Relaxed structures: V5Ga3

One point defect at a time was put into V5Ga3: V vacancy (11-fold site); Ga vacancy (10-fold site). The perfect cell has 32 atoms. Its lattice was held, and the atoms relaxed.

V5Ga3 (Fmmm), relaxed in r2SCAN:
{"group": "Fmmm", "cell": {"a": 9.07, "b": 9.07, "c": 10.773}, "sites": [["Ga", "8f", 0.25, 0.25, 0.25], ["Ga", "8g", 0.1369, 0, 0], ["Ga", "8h", 0, 0.1368, 0.5], ["V", "8e", 0.25, 0.25, 0], ["V", "16m", 0, 0.1618, 0.1606], ["V", "16n", 0.1616, 0, 0.3392]]}

V5Ga3 (Fmmm), relaxed in PBEsol:
{"group": "Fmmm", "cell": {"a": 9.015, "b": 9.015, "c": 10.722}, "sites": [["Ga", "8f", 0.25, 0.25, 0.25], ["Ga", "8g", 0.1374, 0, 0], ["Ga", "8h", 0, 0.1373, 0.5], ["V", "8e", 0.25, 0.25, 0], ["V", "16m", 0, 0.1614, 0.1608], ["V", "16n", 0.1613, 0, 0.3391]]}

A neutral V vacancy (11-fold site) in V5Ga3 (Fmmm), 32-atom cell, relaxed in r2SCAN:
31
Lattice="-3.2067 3.2067 5.3865 3.2067 -3.2067 5.3865 6.4135 6.4135 0" pbc="T T T"
V 0.027 0.103 0.092
V 4.319 5.43 1.725
V 2.268 0.836 1.787
Ga 3.104 3.193 2.422
Ga 6.442 6.363 2.799
V 2.293 5.5 3.513
V 5.27 4.138 3.617
V 4.191 7.397 3.588
V 4.27 1.064 3.665
V 2.273 -0.934 3.796
V 1.23 1.978 3.779
V 3.185 3.308 5.079
Ga -0.883 2.323 5.226
Ga 0.876 4.083 5.209
Ga 7.199 3.992 5.266
Ga 4.147 5.581 5.386
Ga 2.374 7.354 5.386
V 0.103 0.027 5.479
Ga 4.19 -0.714 5.764
Ga 2.493 0.983 5.764
Ga 5.316 2.109 5.794
V 2.154 5.361 7.024
V 1.992 -1.215 7.073
V 5.43 4.319 7.112
V 4.295 7.502 7.106
V 0.836 2.268 7.174
Ga 3.193 3.104 7.809
Ga 6.363 6.442 8.185
V 4.138 5.27 9.003
V 1.978 1.23 9.166
V 3.308 3.185 10.466

A neutral V vacancy (11-fold site) in V5Ga3 (Fmmm), 32-atom cell, relaxed in PBEsol:
31
Lattice="-3.1873 3.1873 5.3611 3.1873 -3.1873 5.3611 6.3746 6.3746 0" pbc="T T T"
V 0.024 0.101 0.097
V 4.306 5.397 1.717
V 2.269 0.818 1.782
Ga 3.085 3.177 2.399
Ga 6.412 6.317 2.793
V 2.276 5.463 3.49
V 4.152 7.339 3.55
V 5.243 4.1 3.596
V 4.25 1.063 3.657
V 2.264 -0.924 3.795
V 1.232 1.964 3.759
V 3.169 3.283 5.044
Ga -0.886 2.302 5.185
Ga 7.157 3.969 5.245
Ga 0.875 4.063 5.184
Ga 4.124 5.542 5.35
Ga 2.355 7.311 5.35
V 0.101 0.024 5.458
Ga 4.168 -0.716 5.749
Ga 2.471 0.981 5.749
Ga 5.281 2.094 5.784
V 2.151 5.338 6.997
V 1.979 -1.208 7.056
V 0.818 2.269 7.143
V 5.397 4.306 7.078
V 4.265 7.452 7.065
Ga 3.177 3.085 7.76
Ga 6.317 6.412 8.154
V 4.1 5.243 8.957
V 1.964 1.232 9.121
V 3.283 3.169 10.405

A neutral Ga vacancy (10-fold site) in V5Ga3 (Fmmm), 32-atom cell, relaxed in r2SCAN:
{"group": "C222", "cell": {"a": 9.07, "b": 10.773, "c": 9.07}, "sites": [["Ga", "2a", 0, 0, 0], ["Ga", "2c", 0, 0.5, 0.5], ["Ga", "2d", 0, 0, 0.5], ["Ga", "4k", 0.25, 0.25, 0.6169], ["Ga", "4k", 0.25, 0.25, 0.8924], ["Ga", "8l", 0.1122, 0.2517, 0.248], ["V", "4g", 0, 0.2644, 0], ["V", "4h", 0, 0.2495, 0.5], ["V", "8l", 0.0875, 0.0892, 0.7503], ["V", "8l", 0.0909, 0.4149, 0.7558], ["V", "8l", 0.2458, 0.4164, 0.091], ["V", "8l", 0.2485, 0.0911, 0.4131]]}

A neutral Ga vacancy (10-fold site) in V5Ga3 (Fmmm), 32-atom cell, relaxed in PBEsol:
{"group": "C222", "cell": {"a": 9.015, "b": 10.722, "c": 9.015}, "sites": [["Ga", "2a", 0, 0, 0], ["Ga", "2c", 0, 0.5, 0.5], ["Ga", "2d", 0, 0, 0.5], ["Ga", "4k", 0.25, 0.25, 0.6168], ["Ga", "4k", 0.25, 0.25, 0.8932], ["Ga", "8l", 0.1117, 0.2511, 0.248], ["V", "4g", 0, 0.2633, 0], ["V", "4h", 0, 0.2492, 0.5], ["V", "8l", 0.0884, 0.0888, 0.7505], ["V", "8l", 0.0908, 0.4154, 0.7569], ["V", "8l", 0.2443, 0.4172, 0.0914], ["V", "8l", 0.2491, 0.0912, 0.4128]]}
